Relaxed structures from a DFT study of these cases:
- Mg on In's site with added H near the interface of amorphous Al2O3 on bixbyite In2O3(001)
- Mg on In's site near the interface of amorphous Al2O3 on bixbyite In2O3(001)

They can include metastable forms and reference structures, such as a clean host or a free molecule. Learned potentials proposed many of the starting structures, and made any amorphous part.

A periodic cell (Al44In47MgO138, charge -1), relaxed in r2SCAN:
230
Lattice="10.1571 0 0 0 10.1571 0 0 0 26.5713" pbc="T T T"
O 6.484 4.03 0.124
O 1.952 4.509 0.245
O 3.878 9.474 0.343
In 2.672 7.769 0.951
In 7.873 2.695 1.124
In 0.087 4.957 1.085
In 7.605 7.757 1.147
In 0.211 9.834 1.069
In 2.706 2.795 1.236
In 5.286 0.574 1.256
In 5.349 5.438 1.261
O 9.313 1.245 2.09
O 1.202 6.441 2.133
O 6.31 9.098 2.133
O 4.2 4.036 2.227
O 4.008 6.796 2.33
O 1.722 9.172 2.408
O 3.659 1.342 2.545
O 8.737 4.139 2.478
O 6.795 6.341 2.524
O 9.078 8.663 2.465
O 6.501 1.743 2.624
O 1.363 3.643 2.672
In 7.828 0.125 3.337
In 2.659 5.248 3.328
In 9.979 2.676 3.696
In 0.485 7.764 3.66
In 5.523 7.763 3.684
In 4.917 2.683 3.778
In 2.665 0.156 4.003
In 7.792 5.227 4.072
O 1.353 1.705 4.832
O 6.448 3.68 4.832
O 9.105 6.815 4.796
O 4.002 8.723 4.758
O 8.747 1.273 4.87
O 3.661 4.14 4.908
O 1.731 6.364 4.876
O 6.793 9.189 4.856
O 6.32 6.438 5.239
O 1.252 9.114 5.21
O 4.101 1.333 5.277
O 9.21 4.035 5.254
In 2.687 2.705 6.246
In 0.159 5.589 6.236
In 2.672 7.777 6.237
In 7.761 7.778 6.232
In 5.231 9.968 6.227
In 0.161 0.498 6.25
In 7.784 2.702 6.254
In 5.227 4.901 6.269
O 6.342 1.364 7.184
O 1.268 4.047 7.193
O 4.096 6.439 7.204
O 9.189 9.113 7.187
O 8.729 6.347 7.544
O 3.643 9.211 7.547
O 1.721 1.286 7.59
O 9.126 1.73 7.644
O 6.811 4.13 7.571
O 1.337 6.817 7.649
O 6.41 8.753 7.629
O 4.034 3.661 7.675
In 7.762 0.171 8.423
In 2.669 5.23 8.467
In 0.495 2.732 8.805
In 5.58 2.709 8.802
In 4.865 7.794 8.773
In 9.942 7.752 8.8
In 2.674 0.166 9.124
In 7.813 5.232 9.136
O 6.42 6.822 9.835
O 4.014 1.735 9.932
O 9.125 3.67 9.891
O 1.327 8.754 9.885
O 8.723 9.218 9.945
O 6.797 1.287 9.951
O 1.696 4.14 9.992
O 3.641 6.384 9.963
O 6.366 4.067 10.316
O 9.208 6.418 10.346
O 4.077 9.146 10.329
O 1.25 1.35 10.357
In 5.194 0.534 11.332
In 2.654 2.706 11.335
In 7.818 2.743 11.3
Mg 0.129 4.89 11.296
In 5.248 5.61 11.284
In 2.648 7.788 11.304
In 7.753 7.763 11.281
In 0.117 9.994 11.314
O 4.146 4.03 12.161
O 6.289 9.128 12.225
O 1.208 6.404 12.309
O 9.181 1.361 12.386
O 6.431 1.82 12.637
O 8.791 4.143 12.633
O 6.79 6.369 12.611
O 1.37 3.638 12.749
O 4.017 6.87 12.687
O 9.094 8.761 12.654
O 1.676 9.188 12.662
O 3.627 1.302 12.846
In 2.69 5.252 13.344
In 7.675 0.129 13.423
In 4.919 2.752 13.838
In 0.406 7.7 13.775
In 10.004 2.764 13.884
In 5.507 7.75 13.916
In 7.89 5.303 14.124
In 2.555 0.066 14.269
O 3.835 4.292 14.8
O 8.92 6.977 14.882
O 6.967 8.969 14.886
O 4.148 9.044 15.008
O 1.06 1.415 15.082
O 6.715 3.58 15.078
O 8.674 1.116 15.209
O 5.792 1.257 15.211
O 2.103 6.288 15.237
O 6.123 6.173 15.261
O 9.334 4.149 15.362
O 1.097 8.894 15.441
Al 7.254 2.009 15.775
Al 7.989 8.069 15.938
Al 4.773 0.145 16.085
Al 10.124 0.178 16.078
Al 6.018 4.751 16.232
O 3.342 1.171 16.29
Al 3.053 4.955 16.261
O 1.611 3.881 16.429
Al 1.665 7.34 16.635
Al 1.905 2.092 16.713
Al 0.063 4.787 16.718
O 9.13 9.06 16.922
O 4.63 4.099 17.114
O 0.122 6.518 17.215
O 7.449 4.884 17.389
O 7.061 7.618 17.365
O 0.617 1.083 17.527
O 7.306 2.065 17.553
O 2.876 6.153 17.62
O 5.575 9.904 17.584
O 1.46 8.522 18.02
O 9.762 3.951 18.324
Al 9.863 8.126 18.347
Al 7.997 3.487 18.395
Al 7.576 6.324 18.395
O 2.444 2.771 18.478
Al 4.162 3.202 18.541
Al 5.855 8.311 18.567
Al 6.519 0.819 18.706
O 4.146 8.021 18.989
Al 0.751 0.7 19.258
Al 2.588 8.719 19.349
O 5.016 1.825 19.383
Al 1.088 3.581 19.354
Al 3.409 6.253 19.367
O 6.19 6.591 19.393
O 8.887 6.949 19.449
O 4.279 4.571 19.645
O 6.816 9.411 19.601
O 9.739 9.527 19.612
O 6.934 3.908 19.718
O 2.452 0.268 19.769
O 7.721 1.443 20.046
O 0.295 2.181 20.165
O 1.876 4.839 20.299
O 2.109 7.305 20.278
Al 5.937 5.307 20.588
Al 8.235 9.829 20.656
Al 3.929 1.017 20.765
Al 6.479 2.564 20.905
O 4.291 6.271 21.208
Al 8.56 6.78 21.247
Al 3.665 4.246 21.402
Al 9.248 2.263 21.545
O 3.096 2.474 21.513
Al 1.658 6.163 21.625
O 5.533 1.221 21.733
O 7.301 5.675 21.733
O 5.434 3.944 21.778
O 7.894 8.367 21.798
O 3.737 9.497 21.773
O 9.165 0.535 22.019
O 10.047 6.117 21.996
O 7.747 2.946 22.103
Al 3.988 7.722 22.192
O 0.141 3.385 22.496
O 2.506 4.675 22.721
Al 1.822 2.855 22.81
O 1.49 0.971 22.942
O 2.393 7.355 22.851
Al 6.929 4.237 23.077
Al 2.935 0.001 23.2
Al 6.943 8.294 23.341
Al 0.002 0.081 23.398
Al 9.95 4.952 23.394
Al 5.733 1.19 23.475
O 5.218 7.743 23.488
O 0.108 8.576 23.951
O 6.903 10.024 23.98
O 4.112 0.922 24.123
O 6.162 2.734 24.164
O 8.427 4.671 24.164
O 6.121 5.395 24.164
O 7.949 7.376 24.436
Al 1.755 7.707 24.534
O 1.655 3.142 24.592
O 0.849 5.875 24.553
O 2.498 9.354 24.654
O 9.492 1.058 24.782
Al 4.829 6.359 24.89
Al 2.328 4.864 25.125
O 4.112 4.587 25.308
Al 7.487 5.795 25.262
Al 7.926 0.356 25.378
O 3.134 6.813 25.436
Al 9.449 7.772 25.394
Al 0.47 2.253 25.576
Al 5.273 3.273 25.58
Al 3.233 0.476 25.75
O 6.021 6.736 26.286
O 0.88 8.075 26.32
O 8.611 9.149 26.306
O 4.224 2.011 26.433
O 1.597 1.172 26.526
O 6.943 1.179 26.518
O 8.791 6.342 26.541
O 9.587 3.228 26.555

A periodic cell (Al44In47MgO138, charge +1), relaxed in r2SCAN:
230
Lattice="10.1571 0 0 0 10.1571 0 0 0 26.5713" pbc="T T T"
O 6.501 4.052 0.109
O 1.968 4.532 0.27
O 3.885 9.49 0.341
In 2.684 7.788 0.942
In 7.883 2.714 1.107
In 0.09 4.981 1.072
In 7.605 7.774 1.131
In 0.217 9.848 1.053
In 5.296 0.593 1.241
In 2.712 2.802 1.23
In 5.351 5.449 1.249
O 9.323 1.262 2.085
O 1.205 6.456 2.133
O 6.315 9.118 2.127
O 4.209 4.051 2.226
O 4.011 6.81 2.329
O 1.725 9.19 2.405
O 3.67 1.358 2.543
O 8.746 4.153 2.473
O 6.797 6.358 2.515
O 9.079 8.68 2.456
O 6.511 1.764 2.619
O 1.38 3.65 2.678
In 7.835 0.144 3.31
In 2.661 5.265 3.304
In 0.488 7.787 3.636
In 9.983 2.694 3.67
In 5.521 7.782 3.653
In 4.924 2.699 3.758
In 2.666 0.178 3.982
In 7.8 5.248 4.045
O 4.011 8.75 4.748
O 1.356 1.731 4.837
O 6.449 3.705 4.828
O 9.114 6.835 4.784
O 6.798 9.216 4.845
O 8.75 1.292 4.862
O 3.662 4.164 4.906
O 1.737 6.378 4.874
O 6.323 6.464 5.225
O 1.255 9.136 5.207
O 4.101 1.362 5.28
O 9.218 4.056 5.253
In 0.162 0.527 6.213
In 2.69 2.735 6.221
In 7.791 2.725 6.214
In 5.227 4.928 6.227
In 0.165 5.615 6.207
In 2.68 7.798 6.198
In 7.762 7.802 6.185
In 5.239 9.99 6.187
O 6.351 1.386 7.168
O 1.272 4.082 7.216
O 4.107 6.463 7.19
O 9.19 9.15 7.166
O 8.736 6.388 7.523
O 3.654 9.226 7.529
O 1.711 1.325 7.6
O 9.12 1.761 7.641
O 6.809 4.157 7.566
O 1.351 6.849 7.648
O 6.424 8.775 7.617
O 4.032 3.691 7.678
In 7.766 0.188 8.376
In 2.689 5.269 8.425
In 5.604 2.734 8.739
In 4.88 7.815 8.725
In 9.952 7.828 8.733
In 0.482 2.757 8.765
In 2.68 0.175 9.069
In 7.8 5.285 9.084
O 6.423 6.848 9.841
O 6.816 1.306 9.929
O 4.052 1.734 9.873
O 9.132 3.737 9.875
O 3.65 6.414 9.95
O 1.329 8.815 9.875
O 8.73 9.281 9.947
O 1.714 4.174 10.015
O 6.381 4.075 10.341
O 9.218 6.509 10.278
O 4.098 9.18 10.305
O 1.247 1.412 10.388
Mg 0.193 5.085 11.046
In 2.728 2.712 11.189
In 7.848 2.718 11.214
In 5.254 5.63 11.245
In 5.227 0.546 11.28
In 7.768 7.795 11.256
In 2.683 7.852 11.257
In 0.116 10.029 11.307
O 3.989 4.101 12.136
O 6.289 9.134 12.228
O 1.286 6.433 12.269
O 9.127 1.413 12.441
O 6.412 1.883 12.597
O 9.067 4.362 12.553
O 6.868 6.295 12.59
O 9.095 8.797 12.65
O 0.365 3.912 12.74
O 4.095 6.934 12.65
O 1.675 9.198 12.656
O 3.548 1.373 12.803
In 7.632 0.131 13.434
In 2.773 5.435 13.369
In 4.881 2.738 13.838
In 0.398 7.714 13.753
In 5.551 7.751 13.931
In 9.887 2.529 14.158
In 7.884 5.331 14.193
In 2.582 0.033 14.263
O 3.642 4.163 14.743
O 8.932 6.986 14.882
O 7 8.943 14.898
O 4.165 9.025 14.981
O 5.782 1.198 15.147
O 1.079 1.319 15.126
O 6.673 3.555 15.065
O 6.058 6.106 15.229
O 2.117 6.273 15.233
O 8.647 1.094 15.258
O 9.247 4.114 15.372
O 1.105 8.841 15.447
Al 7.189 1.981 15.798
Al 8.017 8.064 15.978
Al 4.773 0.11 16.089
Al 0.032 0.076 16.165
O 3.349 1.146 16.269
Al 6.029 4.729 16.279
Al 2.994 4.881 16.264
O 1.531 3.816 16.395
Al 1.64 7.275 16.668
Al 1.926 2.057 16.778
Al 0.001 4.733 16.751
O 9.137 9.029 16.973
O 4.591 4.064 17.064
O 0.085 6.463 17.2
O 7.456 4.845 17.4
O 7.056 7.559 17.351
O 7.238 2.054 17.549
O 0.64 1.041 17.567
O 2.807 6.074 17.62
O 5.584 9.865 17.569
O 1.449 8.475 18.025
O 9.739 3.894 18.336
Al 7.977 3.423 18.444
Al 7.592 6.291 18.419
Al 9.866 8.104 18.415
O 2.444 2.781 18.46
Al 4.17 3.194 18.55
Al 5.848 8.264 18.581
Al 6.484 0.792 18.723
O 4.126 7.961 18.943
Al 0.751 0.684 19.317
Al 2.601 8.701 19.349
O 4.988 1.791 19.359
Al 1.087 3.577 19.371
Al 3.317 6.188 19.385
O 6.209 6.587 19.405
O 8.9 6.926 19.467
O 4.281 4.559 19.64
O 6.803 9.39 19.604
O 9.736 9.514 19.638
O 6.906 3.91 19.722
O 2.458 0.254 19.76
O 7.706 1.451 20.003
O 0.308 2.181 20.191
O 1.874 4.883 20.24
O 2.093 7.317 20.296
Al 5.934 5.321 20.609
Al 8.221 9.83 20.671
Al 3.937 1.008 20.774
Al 6.497 2.569 20.922
O 4.285 6.258 21.21
Al 8.567 6.778 21.279
Al 3.698 4.239 21.42
O 3.104 2.477 21.501
Al 9.286 2.273 21.597
O 5.549 1.222 21.724
O 7.306 5.672 21.741
Al 1.664 6.166 21.651
O 5.448 3.941 21.788
O 7.895 8.369 21.804
O 3.746 9.496 21.766
O 9.162 0.54 22.02
O 10.055 6.113 22.012
O 7.771 2.954 22.096
Al 3.997 7.717 22.196
O 0.164 3.396 22.519
O 2.501 4.68 22.682
Al 1.845 2.861 22.824
O 1.495 0.975 22.93
O 2.404 7.359 22.861
Al 6.946 4.24 23.09
Al 2.938 10.153 23.198
Al 0.01 0.08 23.401
Al 9.963 4.958 23.419
Al 6.947 8.297 23.354
Al 5.737 1.191 23.476
O 5.224 7.744 23.489
O 0.115 8.575 23.948
O 6.908 10.029 23.98
O 4.112 0.933 24.11
O 6.175 2.736 24.156
O 8.437 4.669 24.175
O 6.129 5.397 24.168
O 7.957 7.373 24.437
Al 1.762 7.715 24.543
O 1.682 3.156 24.603
O 0.867 5.879 24.566
O 2.5 9.364 24.657
O 9.504 1.069 24.776
Al 4.84 6.371 24.889
Al 2.341 4.882 25.158
O 4.12 4.599 25.306
Al 7.492 5.792 25.273
Al 7.935 0.369 25.372
O 3.144 6.824 25.447
Al 9.454 7.78 25.393
Al 0.483 2.264 25.572
Al 5.285 3.287 25.57
Al 3.239 0.489 25.745
O 6.028 6.752 26.286
O 0.884 8.085 26.321
O 8.618 9.162 26.299
O 4.235 2.025 26.426
O 1.605 1.184 26.526
O 6.955 1.194 26.514
O 8.8 6.351 26.544
O 9.604 3.243 26.552

A periodic cell (Al44In47MgO138, charge +1), relaxed in r2SCAN:
230
Lattice="10.1571 0 0 0 10.1571 0 0 0 26.5713" pbc="T T T"
O 6.499 4.047 0.103
O 1.967 4.528 0.268
O 3.883 9.483 0.337
In 2.679 7.78 0.941
In 7.879 2.705 1.103
In 0.086 4.972 1.072
In 7.604 7.765 1.131
In 0.214 9.843 1.054
In 5.294 0.582 1.239
In 2.709 2.794 1.228
In 5.348 5.441 1.243
O 9.315 1.252 2.084
O 1.201 6.449 2.128
O 6.312 9.106 2.128
O 4.207 4.04 2.22
O 4.008 6.801 2.323
O 1.721 9.18 2.402
O 3.665 1.345 2.539
O 8.74 4.143 2.467
O 6.793 6.347 2.511
O 9.076 8.671 2.458
O 6.508 1.751 2.616
O 1.373 3.64 2.674
In 7.828 0.131 3.315
In 2.659 5.253 3.299
In 0.484 7.774 3.636
In 9.976 2.68 3.667
In 5.519 7.765 3.653
In 4.917 2.683 3.755
In 2.663 0.161 3.98
In 7.789 5.23 4.042
O 1.345 1.707 4.823
O 6.442 3.683 4.822
O 9.107 6.818 4.783
O 4.006 8.727 4.751
O 8.743 1.273 4.868
O 3.656 4.147 4.899
O 1.734 6.364 4.866
O 6.793 9.195 4.851
O 9.205 4.037 5.24
O 6.316 6.443 5.225
O 1.254 9.118 5.207
O 4.095 1.337 5.275
In 0.157 0.508 6.218
In 2.673 2.711 6.206
In 7.781 2.707 6.216
In 5.224 4.902 6.23
In 0.157 5.593 6.191
In 2.679 7.778 6.199
In 7.757 7.775 6.192
In 5.228 9.961 6.19
O 6.338 1.354 7.166
O 1.248 4.052 7.184
O 4.104 6.437 7.201
O 9.187 9.125 7.17
O 8.729 6.356 7.53
O 3.651 9.205 7.546
O 1.704 1.299 7.59
O 6.804 4.122 7.56
O 1.348 6.823 7.625
O 6.42 8.737 7.631
O 9.106 1.748 7.652
O 4.013 3.659 7.656
In 7.758 0.167 8.373
In 2.662 5.233 8.41
In 5.538 2.668 8.729
In 4.872 7.787 8.737
In 9.972 7.789 8.728
In 0.477 2.743 8.77
In 2.673 0.168 9.086
In 7.815 5.231 9.092
O 6.76 1.233 9.935
O 3.993 1.718 9.939
O 3.627 6.376 9.947
O 6.41 6.809 9.893
O 1.341 8.77 9.884
O 8.743 9.263 9.934
O 9.131 3.688 9.957
O 1.695 4.157 9.967
O 6.323 4.017 10.245
O 9.246 6.465 10.276
O 4.092 9.129 10.326
O 1.223 1.368 10.356
In 7.744 2.698 11.2
Mg 0.189 4.983 11.164
In 5.194 5.523 11.18
In 7.811 7.787 11.202
In 5.181 0.49 11.311
In 2.604 2.707 11.306
In 2.685 7.795 11.281
In 0.132 10.013 11.286
O 4.082 4.006 12.152
O 1.264 6.431 12.288
O 6.298 9 12.26
O 9.147 1.49 12.409
O 8.294 4.71 12.382
O 7.232 5.824 12.366
O 6.41 1.777 12.609
O 9.103 8.809 12.635
O 1.189 3.699 12.694
O 4.172 6.815 12.662
O 1.696 9.183 12.659
O 3.591 1.295 12.85
In 2.685 5.245 13.341
In 7.665 0.121 13.419
In 4.897 2.718 13.831
In 0.424 7.717 13.759
In 10.105 2.625 13.964
In 5.416 7.824 14.022
In 2.557 0.049 14.283
In 7.92 5.308 14.416
O 3.82 4.257 14.784
O 8.904 7.051 14.863
O 6.954 8.971 14.899
O 1.094 1.355 15.13
O 6.723 3.553 15.09
O 4.104 9.043 15.085
O 8.692 1.103 15.205
O 5.785 1.224 15.181
O 6.068 6.114 15.165
O 2.117 6.277 15.208
O 9.414 4.129 15.269
O 1.085 8.872 15.441
Al 7.241 1.963 15.783
Al 8 8.122 15.976
Al 10.153 0.138 16.133
Al 4.763 0.163 16.133
Al 5.964 4.718 16.239
O 3.36 1.194 16.313
Al 3.036 4.916 16.259
O 1.602 3.832 16.385
Al 1.65 7.293 16.649
Al 0.081 4.742 16.722
Al 1.924 2.074 16.789
O 9.126 9.066 16.968
O 4.592 4.077 17.11
O 0.096 6.471 17.161
O 7.451 4.863 17.332
O 7.037 7.568 17.323
O 7.289 2.042 17.54
O 0.626 1.063 17.56
O 2.83 6.109 17.606
O 5.594 9.88 17.583
O 1.449 8.482 18.016
O 9.751 3.909 18.286
Al 7.983 3.452 18.395
Al 7.588 6.298 18.383
Al 9.865 8.134 18.401
O 2.428 2.785 18.481
Al 4.154 3.19 18.569
Al 5.848 8.274 18.581
Al 6.509 0.796 18.727
O 4.129 7.982 18.948
Al 0.749 0.704 19.308
Al 2.597 8.715 19.344
O 5 1.799 19.363
Al 1.074 3.593 19.371
Al 3.322 6.205 19.385
O 6.204 6.58 19.373
O 8.896 6.937 19.435
O 6.822 9.382 19.598
O 9.743 9.527 19.635
O 6.921 3.916 19.69
O 4.269 4.562 19.65
O 2.455 0.267 19.756
O 7.704 1.44 20.019
O 0.289 2.199 20.18
O 1.852 4.907 20.224
O 2.097 7.332 20.294
Al 5.938 5.326 20.592
Al 8.227 9.834 20.674
Al 3.941 1.012 20.776
Al 6.501 2.573 20.908
O 4.295 6.271 21.202
Al 8.569 6.784 21.258
Al 3.709 4.243 21.426
O 3.108 2.484 21.5
Al 9.283 2.278 21.595
Al 1.661 6.174 21.641
O 5.55 1.229 21.723
O 7.308 5.68 21.719
O 5.46 3.947 21.773
O 7.901 8.371 21.799
O 3.746 9.503 21.762
O 9.168 0.545 22.021
O 10.052 6.121 22.001
O 7.771 2.965 22.085
Al 3.998 7.725 22.192
O 0.165 3.401 22.515
O 2.502 4.686 22.669
Al 1.845 2.866 22.82
O 1.498 0.981 22.928
O 2.405 7.362 22.855
Al 6.945 4.244 23.082
Al 2.939 0.001 23.196
Al 6.95 8.298 23.348
Al 0.014 0.082 23.401
Al 9.961 4.965 23.41
Al 5.74 1.192 23.473
O 5.225 7.751 23.485
O 0.115 8.576 23.945
O 6.912 10.03 23.973
O 4.116 0.931 24.11
O 6.173 2.741 24.148
O 8.434 4.674 24.165
O 6.127 5.404 24.154
O 7.957 7.375 24.433
Al 1.761 7.716 24.538
O 1.684 3.16 24.598
O 0.867 5.88 24.557
O 2.499 9.364 24.652
O 9.505 1.068 24.775
Al 4.839 6.372 24.884
Al 2.34 4.885 25.16
O 4.121 4.598 25.301
Al 7.489 5.794 25.266
Al 7.936 0.366 25.369
O 3.141 6.82 25.441
Al 9.453 7.779 25.39
Al 0.484 2.265 25.569
Al 5.282 3.281 25.567
Al 3.239 0.486 25.744
O 6.027 6.746 26.281
O 0.885 8.083 26.316
O 8.617 9.159 26.299
O 4.233 2.02 26.424
O 1.605 1.182 26.523
O 6.949 1.189 26.506
O 9.601 3.239 26.547
O 8.798 6.348 26.539

A periodic cell (Al44In47MgO138, charge +1), relaxed in r2SCAN:
230
Lattice="10.1571 0 0 0 10.1571 0 0 0 26.5713" pbc="T T T"
O 6.493 4.024 0.133
O 1.978 4.526 0.281
O 3.892 9.478 0.351
In 2.694 7.775 0.948
In 7.89 2.694 1.116
In 0.095 4.965 1.085
In 7.618 7.756 1.139
In 0.229 9.832 1.066
In 5.309 0.575 1.244
In 2.718 2.786 1.234
In 5.369 5.436 1.266
O 9.331 1.239 2.1
O 6.327 9.097 2.14
O 4.211 4.039 2.23
O 1.202 6.442 2.154
O 4.023 6.798 2.338
O 1.732 9.171 2.42
O 3.676 1.338 2.546
O 8.753 4.136 2.493
O 6.814 6.343 2.542
O 9.088 8.649 2.486
O 6.521 1.738 2.628
O 1.384 3.635 2.683
In 7.843 0.119 3.324
In 2.665 5.253 3.307
In 9.989 2.678 3.68
In 0.497 7.768 3.668
In 5.543 7.762 3.673
In 4.928 2.677 3.754
In 2.677 0.157 3.99
In 7.811 5.227 4.074
O 1.359 1.708 4.833
O 6.451 3.681 4.82
O 4.026 8.723 4.76
O 8.759 1.269 4.876
O 3.661 4.144 4.902
O 1.75 6.362 4.893
O 9.13 6.813 4.878
O 6.817 9.188 4.871
O 1.271 9.117 5.228
O 4.111 1.34 5.281
O 9.217 4.04 5.284
O 6.351 6.442 5.269
In 0.173 0.512 6.23
In 2.689 2.714 6.217
In 7.783 2.678 6.212
In 5.21 4.899 6.22
In 0.189 5.59 6.245
In 2.704 7.781 6.221
In 7.776 7.784 6.244
In 5.244 9.964 6.199
O 6.353 1.344 7.188
O 1.281 4.061 7.211
O 4.126 6.438 7.223
O 9.207 9.133 7.193
O 6.78 4.097 7.521
O 3.674 9.215 7.547
O 1.718 1.312 7.59
O 6.442 8.747 7.646
O 9.12 1.743 7.669
O 4.027 3.658 7.671
O 8.792 6.383 7.729
O 1.378 6.829 7.667
In 7.774 0.169 8.424
In 2.696 5.229 8.463
In 5.557 2.669 8.755
In 0.491 2.752 8.78
In 4.914 7.795 8.752
In 10.033 7.847 8.76
In 7.704 5.163 9.043
In 2.707 0.216 9.085
O 4.011 1.753 9.948
O 9.1 3.785 9.875
O 6.55 6.804 9.861
O 1.364 8.855 9.857
O 6.809 1.285 9.957
O 1.709 4.138 9.998
O 3.695 6.403 9.967
O 8.729 9.154 9.952
O 6.309 4.049 10.29
O 4.125 9.164 10.299
O 1.231 1.403 10.379
O 9.746 6.618 10.794
In 2.683 7.871 11.235
In 5.179 0.56 11.34
In 7.778 2.751 11.291
Mg 0.137 4.674 11.296
In 5.229 5.594 11.293
In 0.112 10.029 11.326
In 2.658 2.728 11.351
In 7.7 7.85 11.358
O 0.713 6.618 11.814
O 4.136 4.042 12.233
O 6.224 9.145 12.266
O 9.164 1.407 12.375
O 6.397 1.834 12.638
O 8.743 4.151 12.613
O 6.725 6.397 12.609
O 1.339 3.782 12.748
O 3.875 6.854 12.688
O 9.045 8.851 12.682
O 1.66 9.14 12.651
O 3.574 1.325 12.854
In 7.619 0.169 13.47
In 2.705 5.241 13.451
In 0.326 7.752 13.806
In 4.899 2.733 13.883
In 9.968 2.786 13.895
In 5.446 7.743 13.954
In 7.842 5.306 14.125
In 2.507 0.068 14.283
O 8.815 7.011 14.842
O 3.824 4.301 14.884
O 1.743 6.484 14.888
O 6.896 8.982 14.91
O 4.09 9.016 15.01
O 1.015 1.459 15.061
O 6.68 3.565 15.084
O 8.635 1.126 15.211
O 5.765 1.234 15.205
O 6.055 6.132 15.24
O 9.287 4.165 15.333
O 1.029 8.992 15.428
Al 7.215 2.001 15.799
Al 7.941 8.09 15.952
Al 4.748 0.111 16.087
Al 10.072 0.196 16.091
O 3.309 1.159 16.224
Al 6.034 4.741 16.265
O 1.572 3.87 16.361
Al 3.14 4.697 16.444
Al 1.603 7.323 16.534
Al 1.869 2.066 16.691
Al 0.018 4.777 16.699
O 9.091 9.063 16.93
O 4.683 3.999 17.17
O 0.087 6.504 17.153
O 7.024 7.576 17.35
O 7.456 4.869 17.393
O 2.836 6.12 17.445
O 0.605 1.077 17.528
O 7.276 2.047 17.559
O 5.541 9.879 17.589
O 1.463 8.472 17.963
O 9.748 3.918 18.285
Al 9.866 8.128 18.343
O 2.45 2.804 18.41
Al 7.984 3.456 18.412
Al 7.594 6.316 18.401
Al 4.183 3.14 18.622
Al 5.836 8.266 18.574
Al 6.508 0.782 18.716
O 4.117 7.92 18.909
Al 0.757 0.693 19.269
Al 1.075 3.588 19.32
Al 3.278 6.186 19.334
Al 2.601 8.706 19.29
O 5.011 1.764 19.398
O 6.224 6.587 19.413
O 8.914 6.942 19.435
O 4.257 4.56 19.648
O 6.814 9.378 19.592
O 9.75 9.52 19.598
O 2.469 0.255 19.73
O 6.913 3.889 19.717
O 7.72 1.423 20.03
O 1.834 4.944 20.127
O 0.315 2.19 20.154
O 2.105 7.341 20.27
Al 5.954 5.32 20.606
Al 8.242 9.817 20.654
Al 3.949 0.987 20.792
Al 6.51 2.549 20.925
O 4.299 6.245 21.226
Al 8.58 6.776 21.247
Al 3.737 4.252 21.437
O 3.122 2.482 21.489
Al 9.285 2.258 21.56
Al 1.665 6.177 21.605
O 5.557 1.215 21.746
O 7.33 5.664 21.735
O 5.472 3.937 21.79
O 7.91 8.362 21.795
O 3.755 9.494 21.77
O 9.195 0.526 22.003
O 10.065 6.117 21.994
O 7.781 2.939 22.102
Al 4.006 7.71 22.192
O 0.163 3.385 22.49
O 2.469 4.683 22.61
Al 1.843 2.861 22.797
O 2.408 7.356 22.846
O 1.517 0.976 22.939
Al 6.971 4.232 23.089
Al 2.955 10.149 23.206
Al 6.964 8.291 23.346
Al 0.026 0.079 23.395
Al 9.987 4.954 23.396
Al 5.757 1.183 23.49
O 5.238 7.737 23.49
O 0.131 8.577 23.957
O 6.928 10.018 23.985
O 4.13 0.921 24.125
O 6.192 2.73 24.168
O 8.464 4.67 24.169
O 6.151 5.388 24.173
O 7.972 7.378 24.444
Al 1.776 7.705 24.53
O 1.674 3.177 24.584
O 0.88 5.883 24.559
O 2.517 9.35 24.661
O 9.515 1.063 24.775
Al 4.855 6.361 24.887
Al 2.343 4.888 25.174
O 4.121 4.586 25.276
Al 7.518 5.795 25.262
Al 7.953 0.355 25.377
O 3.155 6.812 25.448
Al 9.473 7.776 25.398
Al 0.491 2.264 25.564
Al 5.287 3.278 25.572
Al 3.251 0.478 25.75
O 6.042 6.734 26.295
O 0.9 8.077 26.333
O 8.637 9.152 26.316
O 4.243 2.015 26.434
O 1.616 1.183 26.521
O 6.97 1.171 26.523
O 8.813 6.34 26.549
O 9.614 3.228 26.565
